Relaxed structures from a DFT study of an O vacancy near the interface of SiO2 on Si(001) under 1.5% biaxial compression

They can include metastable forms and reference structures, such as a clean host or a free molecule. Learned potentials proposed many of the starting structures, and made any amorphous part.

A periodic cell (H6O68Si133, charge -2), relaxed in r2SCAN:
207
Lattice="10.7253 0 0 0 10.7253 0 0.5164 0.1638 30.357" pbc="T T T"
O 2.779 8.061 0.126
O 8.198 2.661 0.226
Si 4.352 4.019 0.616
Si 1.63 6.98 0.597
Si 3.892 9.175 0.611
Si 1.266 1.299 0.73
Si 7.153 1.514 0.778
Si 9.305 3.725 0.824
Si 7.332 7.25 0.778
Si 9.004 8.942 0.768
Si 2.779 5.305 1.84
Si 2.805 0.043 1.962
Si 8.209 5.432 1.986
Si 0.103 8.075 1.987
Si 5.492 8.086 1.962
Si 5.603 2.717 2.069
Si 8.191 10.67 2.126
Si 0.043 2.592 2.207
Si 4.155 6.648 3.276
Si 4.17 1.363 3.356
Si 1.479 4.03 3.355
Si 6.895 4.092 3.426
Si 9.577 6.688 3.409
Si 1.454 9.428 3.362
Si 6.74 9.416 3.443
Si 9.491 1.246 3.558
Si 2.824 2.697 4.732
Si 2.821 8.027 4.664
Si 8.162 8.043 4.727
Si 5.454 0.039 4.809
Si 8.174 2.696 4.808
Si 0.17 5.353 4.781
Si 5.481 5.385 4.754
Si 0.162 10.68 4.855
Si 4.158 4.032 6.13
Si 1.508 6.719 6.117
Si 6.835 6.719 6.133
Si 4.119 9.366 6.117
Si 1.495 1.356 6.15
Si 6.817 1.371 6.171
Si 9.548 4.013 6.158
Si 9.491 9.351 6.159
Si 0.149 2.675 7.538
Si 5.489 2.711 7.529
Si 2.831 5.38 7.51
Si 8.185 5.362 7.495
Si 0.135 8.023 7.496
Si 5.489 8.063 7.505
Si 2.808 10.716 7.512
Si 8.172 10.735 7.52
Si 9.517 1.34 8.914
Si 4.149 1.351 8.871
Si 1.498 4.024 8.889
Si 6.861 4.032 8.896
Si 4.168 6.716 8.901
Si 9.535 6.686 8.877
Si 1.454 9.373 8.877
Si 6.818 9.409 8.896
Si 8.18 8.036 10.218
Si 2.841 2.689 10.268
Si 8.178 2.687 10.297
Si 10.877 5.35 10.256
Si 5.531 5.377 10.265
Si 2.811 8.064 10.263
Si 10.859 10.704 10.271
Si 5.475 10.774 10.264
Si 1.5 1.327 11.619
Si 4.208 4.027 11.644
Si 1.502 6.674 11.632
Si 6.857 6.732 11.637
Si 4.135 9.436 11.635
Si 9.48 9.369 11.618
Si 6.8 1.368 11.678
Si 9.549 4.032 11.659
Si 10.81 7.977 12.949
Si 10.908 2.658 12.988
Si 2.904 5.374 13.017
Si 8.202 5.39 13.022
Si 5.556 8.16 12.951
Si 8.059 10.635 12.98
Si 5.499 2.732 13.12
Si 2.819 10.767 13.071
Si 9.438 1.297 14.207
Si 1.638 3.922 14.347
Si 4.266 6.817 14.32
Si 1.409 9.313 14.277
Si 9.592 6.632 14.44
Si 4.191 1.346 14.529
Si 6.884 4.124 14.476
Si 6.954 9.208 14.49
Si 2.813 8.077 15.647
Si 10.725 10.633 15.561
Si 8.255 2.664 15.697
Si 0.301 5.259 15.664
Si 5.738 5.728 15.798
Si 5.577 10.656 15.762
Si 3.084 2.893 15.94
O 1.098 0.929 16.235
Si 8.625 7.775 16.225
Si 9.992 3.621 16.935
Si 4.218 4.587 17.035
Si 1.797 6.468 16.983
Si 3.984 9.504 17.05
Si 7.106 1.16 17.079
Si 9.319 9.725 17.193
Si 0.846 1.988 17.445
O 2.366 2.584 17.445
Si 6.853 6.973 17.52
O 3.014 5.558 17.584
O 8.218 0.109 17.659
H 3.078 10.466 17.734
O 0.977 7.091 18.244
Si 10.084 7.368 18.181
H 9.577 4.097 18.262
O 6.517 1.937 18.388
O 4.971 4.058 18.374
Si 5.307 8.405 18.592
O 9.892 8.987 18.566
O 0.333 1.169 18.738
Si 6.186 3.329 19.131
O 7.498 4.276 19.23
O 9.412 6.324 19.26
Si 7.859 5.863 19.421
O 5.907 9.67 19.469
O 4.665 7.385 19.725
Si 10.758 1.199 20.342
O 5.681 3.046 20.622
O 9.162 1.123 20.688
O 0.561 2.651 20.817
O 4.535 0.721 21.008
O 7.608 6.185 21.005
Si 5.58 10.214 20.966
O 0.768 10.697 21.054
O 3.125 2.914 21.311
Si 4.466 7.498 21.334
Si 4.574 2.264 21.489
Si 10.957 9.152 21.538
O 6.942 10.711 21.639
O 1.449 4.927 21.708
O 2.945 7.151 21.711
Si 8.537 0.137 21.829
Si 1.631 3.309 21.809
O 4.89 8.995 21.787
O 9.287 9.453 21.782
O 5.365 6.449 22.166
Si 6.872 5.951 22.418
Si 2.218 6.024 22.601
O 6.901 4.393 22.873
O 5.087 2.412 23.026
O 0.762 9.24 23.169
O 8.691 0.842 23.293
O 1.317 2.752 23.297
O 3.348 5.162 23.401
O 1.315 6.689 23.749
O 7.472 6.812 23.656
Si 6.105 3.369 23.844
H 1.802 3.112 24.045
Si 0.595 8.064 24.224
O 9.786 7.657 24.463
Si 8.014 1.096 24.716
O 7.115 2.442 24.689
O 5.259 4.253 24.913
Si 3.836 5.007 24.914
Si 8.406 7.058 24.947
O 7.087 10.555 25.173
O 2.698 4.074 25.607
O 3.969 6.438 25.643
O 8.607 5.648 25.748
O 1.181 8.497 25.667
O 9.195 1.321 25.803
O 7.776 8.12 26.006
O 5.287 8.722 26.041
Si 6.77 9.364 26.217
H 2.741 10.447 26.151
O 0.728 2.596 26.486
Si 4.416 7.538 26.736
Si 2.039 9.307 26.75
Si 9.958 2.146 26.943
Si 2.01 3.463 26.924
Si 8.825 5.097 27.247
O 9.149 3.509 27.28
O 3.12 8.252 27.377
O 3.071 2.495 27.662
O 5.191 4.091 27.724
O 6.881 9.983 27.722
O 1.651 4.683 27.916
O 10.05 5.925 27.945
O 5.27 6.76 27.88
O 1.072 9.852 27.926
O 5.361 1.398 28.021
O 7.486 5.33 28.111
O 10.102 1.165 28.227
Si 4.519 2.737 28.324
Si 5.913 5.379 28.417
Si 6.105 0.18 28.797
Si 0.576 5.437 28.853
Si 10.81 10.615 28.937
O 9.731 9.564 29.54
O 1.341 6.642 29.606
O 5.028 10.002 29.6
H 7.566 7.18 29.702
O 7.135 0.859 29.829
O 4.391 3.003 29.918
O 10.734 4.377 29.923
O 5.682 5.267 30.026
H 2.286 2.418 30.098
O 0.886 0.374 30.25

A periodic cell (H6O68Si133, charge +2), relaxed in r2SCAN:
207
Lattice="10.7253 0 0 0 10.7253 0 0.5164 0.1638 30.357" pbc="T T T"
O 2.777 8.079 0.114
O 8.204 2.667 0.22
Si 4.377 4.025 0.607
Si 1.635 6.988 0.576
Si 3.896 9.191 0.589
Si 1.268 1.339 0.737
Si 7.161 1.519 0.772
Si 9.305 3.745 0.8
Si 7.324 7.261 0.762
Si 9.001 8.953 0.757
Si 2.79 5.319 1.827
Si 2.806 0.059 1.948
Si 8.203 5.446 1.974
Si 0.103 8.082 1.974
Si 5.489 8.102 1.954
Si 5.61 2.719 2.07
Si 8.196 10.68 2.127
Si 0.043 2.633 2.208
Si 4.165 1.374 3.349
Si 4.152 6.664 3.267
Si 1.449 9.442 3.342
Si 1.478 4.064 3.356
Si 6.892 4.107 3.417
Si 9.571 6.7 3.399
Si 6.732 9.433 3.437
Si 9.492 1.269 3.546
Si 2.814 2.71 4.727
Si 5.474 5.397 4.747
Si 2.808 8.041 4.661
Si 8.15 8.053 4.724
Si 5.443 0.054 4.811
Si 8.167 2.709 4.808
Si 0.16 5.378 4.79
Si 0.157 10.693 4.843
Si 1.482 1.368 6.139
Si 4.145 4.048 6.119
Si 1.495 6.746 6.127
Si 6.821 6.73 6.129
Si 4.103 9.381 6.113
Si 9.481 9.367 6.146
Si 6.805 1.387 6.171
Si 9.533 4.029 6.159
Si 0.134 2.68 7.533
Si 5.465 2.726 7.529
Si 2.817 5.389 7.508
Si 8.159 5.373 7.503
Si 5.468 8.069 7.5
Si 10.84 8.053 7.51
Si 2.787 10.732 7.513
Si 8.159 10.743 7.514
Si 9.496 1.349 8.908
Si 4.125 1.365 8.871
Si 1.482 4.028 8.879
Si 6.816 4.051 8.906
Si 4.145 6.731 8.902
Si 9.515 6.698 8.872
Si 1.426 9.416 8.897
Si 6.8 9.414 8.88
Si 10.856 5.348 10.24
Si 8.15 8.038 10.214
Si 5.456 10.774 10.245
Si 2.812 2.701 10.283
Si 8.145 2.693 10.275
Si 5.48 5.391 10.296
Si 2.769 8.07 10.256
Si 10.832 10.754 10.314
Si 9.518 4.03 11.625
Si 1.466 6.67 11.621
Si 6.848 6.727 11.65
Si 9.454 9.363 11.61
Si 4.096 9.451 11.601
Si 1.482 1.38 11.682
Si 6.761 1.384 11.651
Si 4.151 4.032 11.681
Si 10.772 7.952 12.941
Si 5.455 8.115 12.916
Si 8.07 10.693 12.945
Si 8.187 5.341 13.02
Si 5.469 2.731 13.116
Si 10.849 2.741 13.05
Si 2.823 5.388 13.071
Si 2.8 10.756 13.073
Si 9.437 1.302 14.232
Si 1.403 9.265 14.243
Si 9.457 6.697 14.438
Si 4.24 6.785 14.359
Si 6.688 9.432 14.367
Si 4.11 1.4 14.508
Si 1.478 4.075 14.473
Si 6.884 4.068 14.48
Si 10.727 10.571 15.499
Si 8.227 2.602 15.74
Si 2.801 8.072 15.668
Si 8.014 8.061 15.692
Si 5.742 5.662 15.785
Si 2.969 2.934 15.909
Si 5.464 10.777 15.879
Si 10.768 5.522 16.073
O 1.081 0.78 16.313
Si 9.246 9.52 16.927
Si 9.937 3.531 17.027
Si 4.261 4.478 16.986
Si 3.916 9.506 17.095
Si 7.182 1.067 17.184
Si 1.98 6.486 17.156
Si 0.844 1.915 17.434
O 2.338 2.547 17.431
Si 6.824 6.994 17.452
O 8.272 10.642 17.642
O 3.144 5.489 17.657
H 2.996 10.388 17.863
Si 10.376 6.983 18.143
O 9.882 8.536 18.105
O 5.017 3.75 18.216
H 9.524 3.748 18.427
O 1.234 7.02 18.538
O 6.748 1.81 18.577
Si 5.259 8.364 18.577
O 0.403 1.116 18.795
Si 6.233 3.243 19.121
O 7.451 4.309 19.165
O 9.494 6.126 19.191
Si 7.88 5.864 19.346
O 5.88 9.631 19.453
O 4.586 7.371 19.714
Si 10.753 1.323 20.329
O 5.67 3.101 20.611
O 9.188 1.068 20.68
O 0.519 2.74 20.846
O 7.631 6.253 20.915
Si 5.535 10.19 20.933
O 4.585 0.759 21.002
O 0.874 0.139 21.187
O 3.109 2.885 21.315
Si 4.426 7.497 21.325
Si 4.595 2.302 21.499
O 6.954 10.569 21.611
Si 8.472 0.186 21.839
O 1.464 4.919 21.806
O 2.906 7.149 21.761
O 4.789 9.017 21.757
Si 1.647 3.308 21.86
O 9.411 9.516 21.896
O 5.387 6.484 22.116
Si 10.947 9.784 22.114
Si 6.902 5.992 22.35
Si 2.304 5.97 22.687
O 6.934 4.437 22.805
O 5.125 2.46 23.02
O 1.026 9.078 23.23
O 8.722 0.831 23.283
O 1.311 2.64 23.292
O 3.461 5.127 23.415
O 7.532 6.866 23.562
Si 6.163 3.426 23.82
O 1.394 6.602 23.861
H 1.752 2.944 24.094
O 9.818 7.698 24.34
Si 0.662 7.914 24.389
O 7.204 2.493 24.616
Si 8.036 1.125 24.741
O 5.363 4.296 24.923
Si 8.425 7.09 24.894
Si 3.912 4.993 24.963
O 7.085 10.601 25.147
O 2.767 4.042 25.6
O 3.984 6.446 25.646
O 8.655 5.697 25.689
O 9.262 1.315 25.76
O 1.153 8.478 25.777
O 7.837 8.192 25.916
O 5.326 8.713 26.013
H 2.726 10.426 26.116
Si 6.788 9.394 26.202
O 0.775 2.592 26.442
Si 4.462 7.542 26.744
Si 2.076 9.322 26.828
Si 10.005 2.162 26.92
Si 2.05 3.454 26.927
O 9.182 3.528 27.187
Si 8.859 5.116 27.198
O 3.17 8.264 27.389
O 3.093 2.48 27.669
O 5.197 4.097 27.71
O 6.909 9.998 27.698
O 1.669 4.685 27.89
O 10.087 5.94 27.881
O 5.316 6.762 27.872
O 5.395 1.406 28.003
O 7.512 5.33 28.047
O 1.123 9.892 27.983
O 10.123 1.184 28.199
Si 4.545 2.736 28.325
Si 5.948 5.37 28.406
Si 6.125 0.186 28.789
Si 0.591 5.446 28.826
Si 10.812 10.65 28.962
O 9.732 9.587 29.531
O 1.355 6.649 29.579
O 5.042 9.999 29.572
H 7.564 7.193 29.683
O 7.154 0.854 29.825
O 4.417 3.003 29.916
O 10.714 4.393 29.881
O 5.732 5.255 30.013
H 2.292 2.446 30.093
O 0.847 0.429 30.284

A periodic cell (H6O68Si133, charge +2), relaxed in r2SCAN:
207
Lattice="10.7253 0 0 0 10.7253 0 0.5164 0.1638 30.357" pbc="T T T"
O 2.768 8.073 0.13
O 8.186 2.677 0.225
Si 1.285 1.274 0.644
Si 4.366 4.03 0.592
Si 1.616 6.989 0.565
Si 3.889 9.188 0.579
Si 7.34 7.26 0.741
Si 9.016 8.97 0.728
Si 7.142 1.526 0.752
Si 9.317 3.73 0.783
Si 2.775 5.313 1.837
Si 5.498 8.088 1.944
Si 2.807 0.059 1.956
Si 8.218 5.447 1.974
Si 0.102 8.099 1.99
Si 5.604 2.733 2.08
Si 8.189 10.682 2.123
Si 0.047 2.556 2.16
Si 4.169 1.377 3.349
Si 1.464 4.021 3.321
Si 4.148 6.664 3.256
Si 1.455 9.451 3.347
Si 6.895 4.117 3.411
Si 9.576 6.706 3.401
Si 6.735 9.424 3.428
Si 9.483 1.268 3.539
Si 2.815 2.713 4.741
Si 2.819 8.046 4.68
Si 8.16 8.059 4.747
Si 5.453 0.056 4.815
Si 8.17 2.72 4.823
Si 0.17 5.359 4.777
Si 5.479 5.412 4.761
Si 0.156 10.698 4.861
Si 1.482 1.377 6.149
Si 4.151 4.058 6.123
Si 1.5 6.734 6.117
Si 6.824 6.741 6.143
Si 4.114 9.392 6.121
Si 6.811 1.391 6.172
Si 9.542 4.041 6.162
Si 9.491 9.376 6.166
Si 5.48 2.737 7.549
Si 2.827 5.403 7.535
Si 8.176 5.387 7.526
Si 0.137 8.047 7.53
Si 5.477 8.087 7.533
Si 2.8 10.743 7.536
Si 8.168 10.761 7.545
Si 0.141 2.7 7.562
Si 4.132 1.388 8.886
Si 9.505 1.372 8.933
Si 1.488 4.053 8.903
Si 6.838 4.066 8.918
Si 4.155 6.747 8.926
Si 9.521 6.717 8.898
Si 1.448 9.414 8.908
Si 6.807 9.437 8.908
Si 5.465 0.077 10.286
Si 2.829 2.726 10.309
Si 8.165 2.725 10.333
Si 5.511 5.409 10.318
Si 10.867 5.379 10.289
Si 2.797 8.093 10.314
Si 8.161 8.066 10.256
Si 10.851 10.754 10.321
Si 9.472 9.395 11.64
Si 1.486 1.387 11.669
Si 6.762 1.42 11.692
Si 4.173 4.07 11.692
Si 9.531 4.072 11.687
Si 1.478 6.704 11.669
Si 6.852 6.756 11.684
Si 4.122 9.486 11.662
Si 10.788 8.006 13.002
Si 5.485 8.145 13
Si 8.08 10.721 12.986
Si 2.808 0.084 13.115
Si 10.897 2.735 13.059
Si 2.862 5.414 13.091
Si 8.201 5.416 13.092
Si 5.471 2.772 13.166
Si 9.436 1.359 14.245
Si 1.411 9.342 14.298
Si 4.206 6.844 14.418
Si 1.533 4.065 14.461
Si 6.855 4.15 14.518
Si 9.514 6.74 14.52
Si 6.769 9.433 14.451
Si 4.121 1.436 14.569
Si 10.723 10.654 15.569
Si 8.241 2.696 15.741
Si 2.756 8.125 15.754
Si 8.131 8.118 15.845
Si 10.933 5.407 15.852
Si 5.699 5.73 15.861
Si 5.48 10.789 15.892
Si 3.001 2.971 15.998
O 1.061 0.954 16.275
Si 9.939 3.667 17.009
Si 7.137 1.193 17.147
Si 4.173 4.616 17.104
Si 3.933 9.549 17.145
Si 9.28 9.666 17.101
Si 1.759 6.573 17.201
Si 0.794 2.023 17.473
O 2.313 2.615 17.497
Si 6.846 7.049 17.494
O 8.216 10.79 17.639
O 2.981 5.595 17.662
H 3.02 10.483 17.859
O 4.969 4.036 18.386
H 9.536 4.037 18.373
O 9.883 8.917 18.409
O 6.64 2 18.463
O 1.157 7.22 18.57
Si 5.28 8.4 18.643
O 10.954 1.213 18.744
Si 6.23 3.401 19.156
O 7.495 4.421 19.195
O 9.498 6.412 19.265
Si 10.515 7.704 19.312
Si 7.926 5.984 19.405
O 5.917 9.639 19.523
O 4.629 7.358 19.74
Si 10.688 1.114 20.341
O 5.737 3.116 20.642
O 9.107 1.035 20.733
O 0.642 10.445 20.822
O 4.55 0.78 20.948
O 0.593 2.442 20.973
O 7.608 6.32 20.965
Si 5.5 10.209 20.995
O 3.159 2.936 21.269
Si 10.695 9.025 21.283
Si 4.399 7.484 21.353
Si 4.618 2.309 21.475
O 9.117 9.304 21.627
O 2.904 6.988 21.703
O 6.853 10.648 21.743
O 4.676 9.033 21.751
Si 8.447 10.766 21.848
Si 1.685 3.167 21.902
O 1.403 4.779 21.871
O 5.397 6.561 22.209
Si 6.905 6.038 22.404
Si 2.288 5.857 22.687
O 0.71 8.64 22.658
O 6.923 4.473 22.825
O 5.139 2.434 23.002
O 8.781 0.589 23.33
O 1.518 2.519 23.37
O 3.486 5.029 23.392
O 7.593 6.884 23.601
Si 6.197 3.383 23.788
O 1.452 6.529 23.897
H 1.987 2.907 24.116
Si 0.676 7.933 24.104
O 7.283 2.439 24.503
O 9.901 7.632 24.556
Si 8.07 1.047 24.702
O 5.386 4.188 24.942
Si 3.954 4.927 24.929
Si 8.458 7.082 24.95
O 1.372 8.843 25.232
O 7.056 10.6 25.202
O 2.799 4.022 25.625
O 4.077 6.389 25.586
O 8.592 5.659 25.73
O 9.238 1.303 25.79
O 7.809 8.164 25.97
O 5.291 8.723 26.046
Si 6.769 9.375 26.216
H 2.86 10.574 26.279
O 0.73 2.642 26.465
Si 2.063 9.386 26.589
Si 4.398 7.526 26.684
Si 9.97 2.167 26.924
Si 2.025 3.477 26.924
Si 8.796 5.098 27.228
O 3.019 8.201 27.194
O 9.124 3.511 27.262
O 3.03 2.498 27.729
O 5.139 4.113 27.73
O 0.943 9.781 27.704
O 6.884 9.975 27.732
O 1.655 4.733 27.874
O 10.015 5.928 27.94
O 5.197 6.784 27.9
O 5.362 1.415 28.003
O 7.446 5.351 28.077
O 10.134 1.196 28.22
Si 4.506 2.741 28.324
Si 5.876 5.405 28.396
Si 6.095 0.191 28.77
Si 0.565 5.453 28.813
Si 10.849 10.597 28.822
O 9.771 9.597 29.525
O 1.312 6.659 29.598
O 5.004 10.022 29.58
H 7.577 7.181 29.668
O 7.113 0.858 29.833
O 4.426 2.988 29.934
O 10.75 4.38 29.897
O 5.681 5.289 30.021
O 1.066 0.312 30.072
H 2.303 2.486 30.114

A periodic cell (H6O68Si133), relaxed in r2SCAN:
207
Lattice="10.7253 0 0 0 10.7253 0 0.5164 0.1638 30.357" pbc="T T T"
O 2.761 8.066 0.112
O 8.164 2.683 0.207
Si 4.356 4.031 0.618
Si 1.611 6.987 0.587
Si 3.876 9.181 0.594
Si 1.283 1.285 0.672
Si 7.131 1.531 0.772
Si 9.294 3.727 0.796
Si 7.34 7.272 0.759
Si 9.021 8.974 0.754
Si 2.76 5.308 1.83
Si 5.486 8.092 1.943
Si 2.799 0.055 1.958
Si 8.213 5.449 1.971
Si 0.103 8.095 1.992
Si 5.599 2.737 2.083
Si 8.177 10.688 2.119
Si 10.74 2.552 2.163
Si 1.448 4.015 3.324
Si 4.139 6.659 3.265
Si 4.159 1.379 3.358
Si 6.892 4.12 3.425
Si 9.568 6.705 3.408
Si 6.724 9.427 3.433
Si 1.447 9.451 3.365
Si 9.469 1.259 3.561
Si 2.803 2.713 4.73
Si 2.81 8.044 4.667
Si 8.149 8.06 4.733
Si 5.444 0.055 4.81
Si 8.162 2.719 4.815
Si 0.16 5.358 4.772
Si 5.469 5.407 4.753
Si 0.148 10.7 4.858
Si 4.139 4.056 6.127
Si 1.492 6.734 6.117
Si 6.815 6.741 6.141
Si 4.103 9.389 6.122
Si 1.476 1.379 6.155
Si 6.801 1.394 6.175
Si 9.532 4.038 6.166
Si 9.479 9.373 6.166
Si 0.133 2.701 7.547
Si 5.468 2.735 7.534
Si 2.817 5.404 7.518
Si 8.165 5.387 7.508
Si 10.848 8.047 7.511
Si 5.47 8.087 7.515
Si 2.79 10.743 7.519
Si 8.159 10.762 7.527
Si 4.124 1.383 8.882
Si 9.497 1.371 8.927
Si 1.478 4.055 8.899
Si 6.828 4.064 8.91
Si 4.148 6.747 8.919
Si 9.512 6.715 8.89
Si 1.437 9.412 8.898
Si 6.8 9.438 8.899
Si 8.153 8.067 10.232
Si 5.457 0.077 10.264
Si 2.818 2.725 10.284
Si 8.156 2.724 10.306
Si 5.501 5.407 10.293
Si 10.856 5.379 10.266
Si 2.787 8.095 10.287
Si 10.842 10.753 10.297
Si 9.464 9.393 11.624
Si 4.115 9.485 11.646
Si 1.478 1.386 11.656
Si 6.759 1.414 11.677
Si 4.165 4.067 11.676
Si 9.523 4.069 11.671
Si 1.47 6.705 11.652
Si 6.844 6.755 11.666
Si 10.887 2.736 13.025
Si 10.781 8.005 12.974
Si 5.477 8.144 12.966
Si 8.077 10.72 12.962
Si 2.8 0.083 13.086
Si 5.462 2.768 13.134
Si 2.855 5.415 13.059
Si 8.191 5.415 13.06
Si 9.437 1.354 14.229
Si 1.4 9.341 14.279
Si 1.526 4.063 14.435
Si 4.202 6.844 14.393
Si 6.76 9.428 14.425
Si 4.115 1.433 14.549
Si 6.847 4.146 14.491
Si 9.504 6.738 14.494
Si 10.717 10.649 15.545
Si 8.227 2.694 15.706
Si 2.75 8.121 15.722
Si 10.925 5.405 15.816
Si 5.688 5.721 15.828
Si 8.119 8.111 15.814
Si 5.473 10.785 15.863
Si 2.989 2.969 15.962
O 1.057 0.919 16.298
Si 9.93 3.662 16.973
Si 7.131 1.191 17.113
Si 4.16 4.611 17.066
Si 3.928 9.541 17.121
Si 9.264 9.66 17.064
Si 1.752 6.566 17.163
Si 0.786 2.027 17.451
O 2.304 2.62 17.475
Si 6.833 7.043 17.467
O 2.974 5.592 17.643
O 8.211 10.791 17.622
H 3.025 10.473 17.853
H 9.525 4.037 18.336
O 6.635 1.993 18.442
O 4.954 4.031 18.358
O 9.866 8.917 18.387
O 1.145 7.211 18.542
Si 5.271 8.389 18.611
O 10.959 1.252 18.757
Si 6.216 3.396 19.122
O 7.481 4.415 19.189
O 9.486 6.408 19.256
Si 10.503 7.7 19.272
Si 7.908 5.984 19.376
O 5.913 9.621 19.512
O 4.621 7.354 19.726
Si 10.677 1.116 20.339
O 5.718 3.111 20.613
O 9.094 1.029 20.729
O 0.627 10.44 20.811
O 4.542 0.77 20.932
O 7.6 6.315 20.949
O 0.57 2.425 21.025
Si 5.491 10.196 20.974
O 3.144 2.92 21.263
Si 4.393 7.479 21.332
Si 10.682 9.012 21.253
Si 4.61 2.301 21.45
O 9.104 9.291 21.607
O 2.9 6.976 21.695
O 4.662 9.028 21.739
O 6.84 10.636 21.734
Si 8.436 10.752 21.835
Si 1.682 3.155 21.921
O 1.397 4.768 21.886
O 5.391 6.561 22.2
Si 6.9 6.036 22.386
O 0.694 8.627 22.634
Si 2.287 5.854 22.688
O 6.91 4.471 22.811
O 5.134 2.428 22.978
O 8.77 0.564 23.322
O 1.546 2.52 23.397
O 3.482 5.025 23.395
O 7.587 6.875 23.591
Si 6.188 3.376 23.769
O 1.451 6.535 23.892
H 1.991 2.936 24.142
Si 0.665 7.936 24.088
O 7.28 2.431 24.472
O 9.891 7.628 24.539
Si 8.067 1.042 24.694
O 5.377 4.168 24.93
Si 3.952 4.922 24.934
Si 8.448 7.08 24.944
O 1.356 8.855 25.212
O 7.049 10.605 25.207
O 2.789 4.03 25.633
O 4.093 6.388 25.573
O 8.585 5.663 25.728
O 9.244 1.315 25.763
O 7.802 8.172 25.954
O 5.286 8.724 26.049
Si 6.761 9.381 26.227
H 2.854 10.566 26.266
O 0.726 2.649 26.47
Si 2.047 9.385 26.581
Si 4.394 7.522 26.685
Si 9.964 2.167 26.921
Si 2.021 3.483 26.941
O 9.108 3.508 27.241
Si 8.79 5.099 27.231
O 3.001 8.189 27.165
O 3.032 2.5 27.728
O 5.135 4.111 27.723
O 0.926 9.785 27.685
O 6.877 9.979 27.736
O 1.648 4.738 27.882
O 10.016 5.921 27.931
O 5.188 6.778 27.895
O 5.354 1.408 27.998
O 7.434 5.354 28.065
O 10.114 1.183 28.199
Si 4.507 2.739 28.336
Si 5.867 5.399 28.41
Si 6.084 0.19 28.791
Si 0.555 5.451 28.836
Si 10.85 10.601 28.828
O 9.787 9.603 29.539
O 1.298 6.658 29.608
O 4.992 10.013 29.578
H 7.58 7.196 29.682
O 7.102 0.864 29.837
O 4.436 2.989 29.934
O 10.726 4.366 29.89
O 1.097 0.351 30.028
O 5.672 5.284 30.022
H 2.315 2.517 30.171
